Relaxed surfaces of Pd4SiSb (Pnma)

Miller indices refer to the conventional cell with roughly a = 6.8 Å, b = 3.5 Å, c = 16.1 Å. A slab's termination, or an adsorbate's site, needn't be the most stable one. Unless it was free, the lattice is the bulk crystal's, which may come from another functional.

A (001) slab (16 Pd, 4 Sb and 4 Si atoms), relaxed in r2SCAN:
24
Lattice="3.513 0 0 0 6.7618 0 0 0 28.9039" pbc="T T F"
Sb 0.878 5.018 7.303
Pd 2.635 3.005 7.39
Pd 0.878 0.796 8.161
Si 2.635 1.694 9.5
Pd 0.878 3.428 9.464
Pd 2.635 5.838 9.735
Pd 0.878 0.916 11.157
Si 0.878 5.093 11.299
Pd 2.635 3.361 11.535
Pd 2.635 5.926 12.815
Sb 2.635 1.68 13.496
Pd 0.878 3.816 13.732
Pd 0.878 0.435 15.172
Sb 2.635 5.06 15.408
Pd 2.635 2.545 16.089
Pd 2.635 6.742 17.369
Si 0.878 1.712 17.605
Pd 0.878 4.297 17.747
Pd 2.635 2.458 19.169
Pd 0.878 0.047 19.44
Si 2.635 5.075 19.404
Pd 0.878 4.176 20.743
Pd 2.635 6.386 21.514
Sb 0.878 1.637 21.601

A (114) slab (80 Pd, 20 Sb and 20 Si atoms), relaxed in r2SCAN:
120
Lattice="7.6199 0 0 -1.1415 20.3698 0 0 0 25.5212" pbc="T T F"
Sb 5.921 7.112 7.189
Sb 2.855 9.793 7.162
Pd 6.189 16.573 7.43
Pd 5.76 4.163 7.539
Si 4.755 14.737 7.539
Si 4.232 2.204 7.567
Pd 0.2 9.206 7.624
Pd 1.906 1.471 7.761
Pd 4.475 12.264 7.836
Pd 2.452 14.324 7.814
Pd 3.288 7.146 7.914
Pd 1.384 11.789 7.859
Pd 2.785 4.067 8.038
Pd 0.505 19.067 7.958
Sb 5.487 19.081 7.954
Pd 3.111 20.209 7.992
Pd 0.418 5.831 8.091
Sb 1.019 16.503 8.111
Si 0.455 3.438 8.205
Pd -0.759 13.854 8.284
Pd 3.624 16.957 8.259
Si 6.738 11.369 8.444
Pd 6.496 1.584 8.457
Pd 5.121 9.472 8.508
Sb 4.365 5.365 9.583
Sb 1.333 7.806 9.585
Si 2.876 12.745 9.551
Si 2.647 0.229 9.692
Pd 4.43 14.603 9.944
Pd 4.164 2.264 10.046
Pd 6.238 7.269 9.968
Pd 2.835 10.342 10.14
Pd 6.602 4.083 10.204
Pd 6.446 17.22 10.221
Pd -0.893 20.055 10.175
Pd 1.212 2.304 10.283
Pd -0.163 9.837 10.322
Pd 0.619 12.458 10.409
Pd 1.508 18.213 10.417
Pd 1.765 5.181 10.487
Pd 5.3 11.849 10.501
Pd 1.763 15.18 10.499
Si 6.483 1.701 10.876
Sb -0.798 14.583 10.94
Sb 3.8 17.099 10.874
Pd 3.849 20.037 10.897
Pd 3.547 7.603 10.996
Si 5.129 9.472 10.958
Pd 2.93 12.815 12.01
Sb -0.293 5.854 12.132
Si 1.354 10.905 12.111
Si -0.093 18.75 12.126
Pd 2.547 0.302 12.181
Sb 2.673 3.321 12.26
Pd 4.619 5.275 12.354
Pd 1.227 8.459 12.635
Pd -0.036 3.176 12.705
Pd 5.846 7.915 12.712
Pd -0.056 16.412 12.729
Pd 7.233 0.345 12.77
Pd 4.915 2.049 12.792
Pd 6.633 10.546 12.809
Pd 4.895 15.285 12.817
Pd 5.246 18.117 12.751
Pd 3.632 10.002 12.887
Pd 0.24 13.186 13.168
Sb 2.186 15.14 13.261
Pd 2.312 18.159 13.34
Si 3.505 7.557 13.41
Sb 5.152 12.608 13.389
Si 3.81 20.081 13.395
Pd 1.929 5.646 13.512
Pd 1.312 10.859 14.525
Sb 1.059 1.362 14.647
Sb 5.657 3.878 14.581
Si -0.27 8.99 14.563
Si 5.996 16.761 14.645
Pd -0.132 18.794 14.625
Pd 3.096 3.282 15.023
Pd 7.179 6.612 15.02
Pd 3.094 13.28 15.035
Pd 3.351 0.249 15.104
Pd 4.24 6.004 15.113
Pd 5.022 8.625 15.199
Pd 3.647 16.158 15.238
Pd 6.033 1.242 15.301
Pd 5.877 14.378 15.317
Pd 4.61 18.776 15.346
Pd 2.024 8.119 15.381
Pd 0.695 16.198 15.476
Pd 0.429 3.858 15.577
Pd 6.24 11.192 15.553
Si 2.212 18.232 15.83
Sb 3.526 10.655 15.936
Sb 0.493 13.096 15.939
Si 1.983 5.716 15.97
Pd -0.262 8.989 17.013
Si 5.741 7.093 17.077
Pd 5.983 16.877 17.064
Pd 5.617 4.607 17.237
Pd 1.235 1.505 17.262
Si 4.404 15.024 17.316
Sb 3.84 1.958 17.411
Pd 4.441 12.631 17.43
Pd 2.074 14.395 17.483
Pd 0.606 18.622 17.529
Pd 1.571 11.315 17.607
Pd 3.213 19.764 17.564
Sb 5.85 19.751 17.567
Pd 2.407 4.138 17.708
Pd 0.384 6.197 17.686
Pd 3.475 6.673 17.662
Pd 2.952 16.991 17.761
Pd 4.659 9.255 17.898
Si 0.104 3.725 17.982
Pd 6.719 14.299 17.982
Si 0.626 16.257 17.954
Pd 6.29 1.889 18.091
Sb 6.558 11.349 18.332
Sb 2.004 8.669 18.359

A (210) slab (80 Pd, 20 Sb and 20 Si atoms), relaxed in r2SCAN:
120
Lattice="9.7513 0 0 0 16.107 0 0 0 25.2591" pbc="T T F"
Sb 6.804 11.295 7.069
Sb 1.928 12.865 7.069
Pd 4.37 0.96 7.325
Pd 9.246 7.094 7.325
Si 2.004 0.958 7.448
Si 6.88 7.096 7.448
Pd 9.54 11.256 7.504
Pd 4.665 12.904 7.504
Pd 0.1 2.341 7.767
Sb 5.754 3.086 7.818
Sb 0.878 4.968 7.818
Pd 4.975 5.713 7.767
Pd 2.458 10.411 7.929
Pd 7.333 13.749 7.929
Pd 7.214 0.717 7.982
Pd 2.338 7.337 7.982
Pd 2.896 3.215 8.092
Pd 7.771 4.838 8.092
Pd 4.992 8.654 8.072
Pd 0.116 15.507 8.072
Si 0.603 8.989 8.248
Si 5.479 15.171 8.248
Pd 7.826 9.188 8.381
Pd 2.95 14.973 8.381
Sb 4.452 11.079 9.43
Sb 9.328 13.082 9.43
Si 9.042 1.012 9.574
Si 4.166 7.042 9.574
Pd 1.84 1.001 9.821
Pd 6.715 7.052 9.821
Pd 7.115 11.417 9.939
Pd 2.239 12.744 9.939
Pd 4.842 0.602 10.138
Pd 7.138 2.521 10.141
Pd 2.262 5.532 10.141
Pd 9.718 7.451 10.138
Pd 0.063 10.437 10.208
Pd 4.939 13.724 10.208
Pd 0.293 3.336 10.419
Pd 5.169 4.718 10.419
Pd 2.56 8.809 10.359
Pd 7.436 15.352 10.359
Sb 3.078 3.065 10.738
Sb 7.954 4.989 10.738
Si 7.925 9.023 10.842
Si 3.05 15.137 10.842
Pd 5.473 9.177 10.941
Pd 0.598 14.984 10.941
Si 6.627 0.91 11.923
Si 1.751 7.144 11.923
Pd 9.054 1.08 11.964
Pd 4.179 6.974 11.964
Sb 1.816 11.075 12.073
Sb 6.692 13.086 12.073
Pd 4.547 11.442 12.352
Pd 9.422 12.719 12.352
Pd 2.358 0.691 12.639
Pd 4.814 2.428 12.557
Pd 9.69 5.625 12.557
Pd 7.233 7.363 12.639
Pd 9.738 8.744 12.62
Pd 4.863 15.416 12.62
Pd 7.281 10.482 12.702
Pd 2.406 13.679 12.702
Pd 7.549 3.388 12.907
Pd 2.673 4.665 12.907
Sb 0.528 3.021 13.186
Sb 5.404 5.032 13.186
Si 5.469 8.963 13.336
Pd 3.041 9.133 13.295
Pd 7.917 15.027 13.295
Si 0.593 15.197 13.336
Pd 6.622 1.124 14.319
Pd 1.747 6.93 14.319
Si 4.17 0.97 14.418
Si 9.046 7.084 14.418
Sb 9.017 11.118 14.521
Sb 4.142 13.042 14.521
Pd 2.051 11.389 14.84
Pd 6.927 12.771 14.84
Pd 9.535 0.755 14.901
Pd 4.66 7.298 14.901
Pd 2.281 2.383 15.051
Pd 7.157 5.67 15.051
Pd 7.254 8.656 15.121
Pd 4.958 10.575 15.119
Pd 0.082 13.586 15.119
Pd 2.378 15.505 15.121
Pd 4.981 3.363 15.32
Pd 0.105 4.69 15.32
Pd 0.505 9.055 15.438
Pd 5.381 15.106 15.438
Si 3.054 9.065 15.685
Si 7.929 15.095 15.685
Sb 7.644 3.025 15.83
Sb 2.768 5.028 15.83
Pd 4.27 1.134 16.878
Pd 9.145 6.919 16.878
Si 1.741 0.936 17.011
Si 6.617 7.118 17.011
Pd 7.104 0.6 17.187
Pd 2.228 7.453 17.187
Pd 9.2 11.269 17.167
Pd 4.324 12.892 17.167
Pd 9.638 2.358 17.33
Pd 4.762 5.696 17.33
Pd 4.882 8.77 17.277
Pd 0.006 15.391 17.277
Sb 6.342 11.139 17.441
Sb 1.466 13.021 17.441
Pd 2.245 10.394 17.492
Pd 7.12 13.766 17.492
Pd 2.556 3.203 17.755
Pd 7.431 4.851 17.755
Si 0.34 9.011 17.811
Si 5.216 15.149 17.811
Pd 7.725 9.013 17.934
Pd 2.85 15.147 17.934
Sb 5.292 3.242 18.19
Sb 0.417 4.812 18.19

A (102) slab (32 Pd, 8 Sb and 8 Si atoms), relaxed in r2SCAN:
48
Lattice="3.513 0 0 0 21.0315 0 0 0 24.1195" pbc="T T F"
Sb 2.635 4.764 7.444
Sb 0.878 15.176 7.489
Pd 0.878 19.879 7.472
Pd 2.635 7.51 7.723
Pd 0.878 2.799 7.854
Pd 2.635 10.337 8.571
Pd 0.878 12.688 8.626
Pd 2.635 0.759 8.773
Si 0.878 8.737 8.781
Si 2.635 19.151 8.832
Pd 0.878 17.415 9.019
Pd 0.878 5.951 9.3
Pd 2.635 14.817 9.495
Pd 2.635 3.429 9.932
Si 0.878 1.74 10.128
Si 2.635 12.234 10.176
Pd 0.878 20.224 10.239
Pd 2.635 8.091 10.461
Pd 0.878 10.517 10.762
Sb 0.878 16.087 11.323
Pd 2.635 18.232 11.255
Sb 2.635 5.573 11.352
Pd 0.878 13.498 11.396
Pd 2.635 1.082 11.784
Pd 0.878 3.266 12.336
Pd 2.635 11.882 12.724
Sb 2.635 9.293 12.797
Sb 0.878 19.807 12.768
Pd 0.878 7.148 12.864
Pd 2.635 14.863 13.358
Pd 0.878 17.288 13.658
Pd 2.635 5.156 13.881
Si 0.878 13.146 13.943
Si 2.635 2.608 13.992
Pd 0.878 0.919 14.187
Pd 0.878 10.562 14.624
Pd 2.635 19.428 14.82
Pd 2.635 7.965 15.101
Pd 0.878 3.589 15.347
Si 0.878 6.228 15.288
Si 2.635 16.643 15.339
Pd 2.635 12.691 15.494
Pd 0.878 15.043 15.548
Pd 2.635 1.549 16.266
Pd 0.878 17.87 16.397
Pd 2.635 5.5 16.647
Sb 2.635 10.203 16.631
Sb 0.878 20.615 16.675

A (001) slab with H added as an adsorbate (1 H, 32 Pd, 8 Sb and 8 Si atoms), relaxed in r2SCAN with the first 24 atoms held:
49
Lattice="-7.0261 0 0 -3.513 -6.7618 0 0 0 28.9039" pbc="T T F"
Pd -7.904 -3.757 6.14
Pd -4.391 -3.757 6.14
Sb -6.148 -1.744 6.053
Sb -2.635 -1.744 6.053
Pd -9.661 -5.966 6.911
Pd -6.148 -5.966 6.911
Pd -6.148 -3.334 8.214
Pd -2.635 -3.334 8.214
Si -7.904 -5.068 8.25
Si -4.391 -5.068 8.25
Pd -4.391 -0.923 8.485
Pd -0.878 -0.923 8.485
Pd -9.661 -5.846 9.907
Pd -6.148 -5.846 9.907
Si -6.148 -1.669 10.049
Si -2.635 -1.669 10.049
Pd -7.904 -3.4 10.285
Pd -4.391 -3.4 10.285
Pd -4.391 -0.835 11.565
Pd -0.878 -0.835 11.565
Sb -7.904 -5.082 12.246
Sb -4.391 -5.082 12.246
Pd -6.148 -2.946 12.482
Pd -2.635 -2.946 12.482
Pd -6.148 -6.352 13.883
Pd -9.661 -6.308 13.976
Sb -7.903 -1.696 14.157
Sb -4.393 -1.696 14.157
Pd -7.852 -4.212 14.839
Pd -4.443 -4.212 14.839
Pd -4.316 -0.023 16.134
Pd -0.953 -0.023 16.134
Si -2.635 -5.051 16.298
Si -6.148 -5.014 16.418
Pd -2.635 -2.482 16.493
Pd -6.148 -2.447 16.531
Pd -7.921 -4.283 17.938
Pd -4.374 -4.283 17.938
Pd -9.661 -6.655 18.123
Si -4.389 -1.669 18.128
Si -0.88 -1.669 18.128
Pd -6.148 -6.666 18.299
Pd -6.148 -2.61 19.513
Pd -2.635 -2.49 19.501
Sb -2.635 -4.989 20.307
Pd -4.534 -0.372 20.291
Pd -0.735 -0.372 20.291
Sb -6.148 -5.161 20.462
H -6.148 -1.313 20.743

A (001) slab with H added as an adsorbate (1 H, 32 Pd, 8 Sb and 8 Si atoms), relaxed in r2SCAN with the first 24 atoms held:
49
Lattice="-7.0261 0 0 -3.513 -6.7618 0 0 0 28.9039" pbc="T T F"
Pd -7.904 -3.757 6.14
Pd -4.391 -3.757 6.14
Sb -6.148 -1.744 6.053
Sb -2.635 -1.744 6.053
Pd -9.661 -5.966 6.911
Pd -6.148 -5.966 6.911
Pd -6.148 -3.334 8.214
Pd -2.635 -3.334 8.214
Si -7.904 -5.068 8.25
Si -4.391 -5.068 8.25
Pd -4.391 -0.923 8.485
Pd -0.878 -0.923 8.485
Pd -9.661 -5.846 9.907
Pd -6.148 -5.846 9.907
Si -6.148 -1.669 10.049
Si -2.635 -1.669 10.049
Pd -7.904 -3.4 10.285
Pd -4.391 -3.4 10.285
Pd -4.391 -0.835 11.565
Pd -0.878 -0.835 11.565
Sb -7.904 -5.082 12.246
Sb -4.391 -5.082 12.246
Pd -6.148 -2.946 12.482
Pd -2.635 -2.946 12.482
Pd -9.656 -6.332 13.924
Pd -6.153 -6.332 13.924
Sb -7.904 -1.697 14.172
Sb -4.391 -1.712 14.155
Pd -7.904 -4.221 14.848
Pd -4.391 -4.215 14.853
Pd -4.391 -0.023 16.126
Pd -0.878 -0.016 16.129
Si -9.64 -5.056 16.377
Si -6.168 -5.056 16.377
Pd -6.212 -2.492 16.556
Pd -2.57 -2.492 16.556
Pd -4.391 -4.355 17.869
Si -4.391 -1.671 18.016
Pd -7.904 -4.298 18.053
Pd -9.664 -6.73 18.213
Pd -6.145 -6.73 18.213
Si -7.904 -1.75 18.297
Pd -5.957 -2.609 19.557
Pd -2.826 -2.609 19.557
Pd -4.391 -0.404 20.322
Pd -0.878 -0.376 20.302
Sb -9.664 -5.141 20.393
Sb -6.145 -5.141 20.393
H -4.391 -2.191 20.626

A (001) slab with H added as an adsorbate (1 H, 32 Pd, 8 Sb and 8 Si atoms), relaxed in r2SCAN with the first 24 atoms held:
49
Lattice="-7.0261 0 0 -3.513 -6.7618 0 0 0 28.9039" pbc="T T F"
Pd -7.904 -3.757 6.14
Pd -4.391 -3.757 6.14
Sb -6.148 -1.744 6.053
Sb -2.635 -1.744 6.053
Pd -9.661 -5.966 6.911
Pd -6.148 -5.966 6.911
Pd -6.148 -3.334 8.214
Pd -2.635 -3.334 8.214
Si -7.904 -5.068 8.25
Si -4.391 -5.068 8.25
Pd -4.391 -0.923 8.485
Pd -0.878 -0.923 8.485
Pd -9.661 -5.846 9.907
Pd -6.148 -5.846 9.907
Si -6.148 -1.669 10.049
Si -2.635 -1.669 10.049
Pd -7.904 -3.4 10.285
Pd -4.391 -3.4 10.285
Pd -4.391 -0.835 11.565
Pd -0.878 -0.835 11.565
Sb -7.904 -5.082 12.246
Sb -4.391 -5.082 12.246
Pd -6.148 -2.946 12.482
Pd -2.635 -2.946 12.482
Pd -9.66 -6.335 13.922
Pd -6.148 -6.335 13.922
Sb -7.904 -1.711 14.154
Sb -4.391 -1.696 14.17
Pd -7.904 -4.223 14.836
Pd -4.391 -4.223 14.835
Pd -4.391 -0.009 16.145
Pd -0.878 -0.035 16.114
Si -6.136 -5.05 16.36
Si -2.646 -5.05 16.36
Pd -6.123 -2.457 16.496
Pd -2.659 -2.457 16.496
Pd -7.904 -4.288 17.873
Pd -4.391 -4.295 17.93
Si -0.878 -1.688 18.121
Pd -9.692 -6.703 18.21
Pd -6.117 -6.703 18.21
Si -4.391 -1.687 18.173
Pd -6.187 -2.572 19.503
Pd -2.595 -2.572 19.503
Pd -4.391 -0.425 20.271
Sb -9.58 -5.118 20.383
Sb -6.229 -5.118 20.383
Pd -0.878 -0.222 20.378
H -4.391 -6.632 21.926

A (001) slab (32 Pd, 8 Sb and 8 Si atoms), relaxed in r2SCAN with the first 24 atoms held:
48
Lattice="-7.0261 0 0 -3.513 -6.7618 0 0 0 28.9039" pbc="T T F"
Pd -7.904 -3.757 6.14
Pd -4.391 -3.757 6.14
Sb -6.148 -1.744 6.053
Sb -2.635 -1.744 6.053
Pd -9.661 -5.966 6.911
Pd -6.148 -5.966 6.911
Pd -6.148 -3.334 8.214
Pd -2.635 -3.334 8.214
Si -7.904 -5.068 8.25
Si -4.391 -5.068 8.25
Pd -4.391 -0.923 8.485
Pd -0.878 -0.923 8.485
Pd -9.661 -5.846 9.907
Pd -6.148 -5.846 9.907
Si -6.148 -1.669 10.049
Si -2.635 -1.669 10.049
Pd -7.904 -3.4 10.285
Pd -4.391 -3.4 10.285
Pd -4.391 -0.835 11.565
Pd -0.878 -0.835 11.565
Sb -7.904 -5.082 12.246
Sb -4.391 -5.082 12.246
Pd -6.148 -2.946 12.482
Pd -2.635 -2.946 12.482
Pd -9.661 -6.328 13.923
Pd -6.148 -6.327 13.922
Sb -7.905 -1.7 14.158
Sb -4.391 -1.7 14.158
Pd -7.904 -4.216 14.837
Pd -4.391 -4.216 14.837
Pd -4.391 -0.018 16.119
Pd -0.879 -0.018 16.119
Si -6.148 -5.045 16.36
Si -2.635 -5.047 16.357
Pd -6.148 -2.463 16.498
Pd -2.635 -2.461 16.499
Pd -7.906 -4.298 17.919
Pd -4.389 -4.298 17.919
Pd -9.661 -6.707 18.192
Pd -6.148 -6.707 18.192
Si -4.392 -1.682 18.157
Si -0.877 -1.682 18.157
Pd -6.148 -2.58 19.496
Pd -2.635 -2.578 19.495
Pd -4.391 -0.367 20.265
Pd -0.878 -0.367 20.265
Sb -9.661 -5.116 20.356
Sb -6.148 -5.117 20.354

A (001) slab with S added as an adsorbate (32 Pd, 1 S, 8 Sb and 8 Si atoms), relaxed in r2SCAN with the first 24 atoms held:
49
Lattice="-7.0261 0 0 -3.513 -6.7618 0 0 0 28.9039" pbc="T T F"
Pd -7.904 -3.757 6.14
Pd -4.391 -3.757 6.14
Sb -6.148 -1.744 6.053
Sb -2.635 -1.744 6.053
Pd -9.661 -5.966 6.911
Pd -6.148 -5.966 6.911
Pd -6.148 -3.334 8.214
Pd -2.635 -3.334 8.214
Si -7.904 -5.068 8.25
Si -4.391 -5.068 8.25
Pd -4.391 -0.923 8.485
Pd -0.878 -0.923 8.485
Pd -9.661 -5.846 9.907
Pd -6.148 -5.846 9.907
Si -6.148 -1.669 10.049
Si -2.635 -1.669 10.049
Pd -7.904 -3.4 10.285
Pd -4.391 -3.4 10.285
Pd -4.391 -0.835 11.565
Pd -0.878 -0.835 11.565
Sb -7.904 -5.082 12.246
Sb -4.391 -5.082 12.246
Pd -6.148 -2.946 12.482
Pd -2.635 -2.946 12.482
Pd -9.661 -6.317 13.949
Pd -6.148 -6.33 13.921
Sb -7.902 -1.692 14.154
Sb -4.394 -1.692 14.154
Pd -7.884 -4.21 14.841
Pd -4.412 -4.21 14.841
Pd -4.373 -0.025 16.142
Pd -0.896 -0.025 16.142
Si -2.635 -5.043 16.328
Si -6.148 -5.038 16.364
Pd -6.148 -2.456 16.541
Pd -2.635 -2.477 16.464
Pd -7.906 -4.275 17.919
Pd -4.389 -4.275 17.919
Si -4.391 -1.672 18.098
Si -0.879 -1.672 18.098
Pd -6.148 -6.671 18.24
Pd -9.661 -6.627 18.2
Pd -2.635 -2.518 19.456
Pd -6.148 -2.561 19.561
Sb -2.635 -5.018 20.35
Pd -4.4 -0.403 20.292
Pd -0.87 -0.403 20.292
Sb -6.148 -5.146 20.39
S -6.148 -1.268 21.567
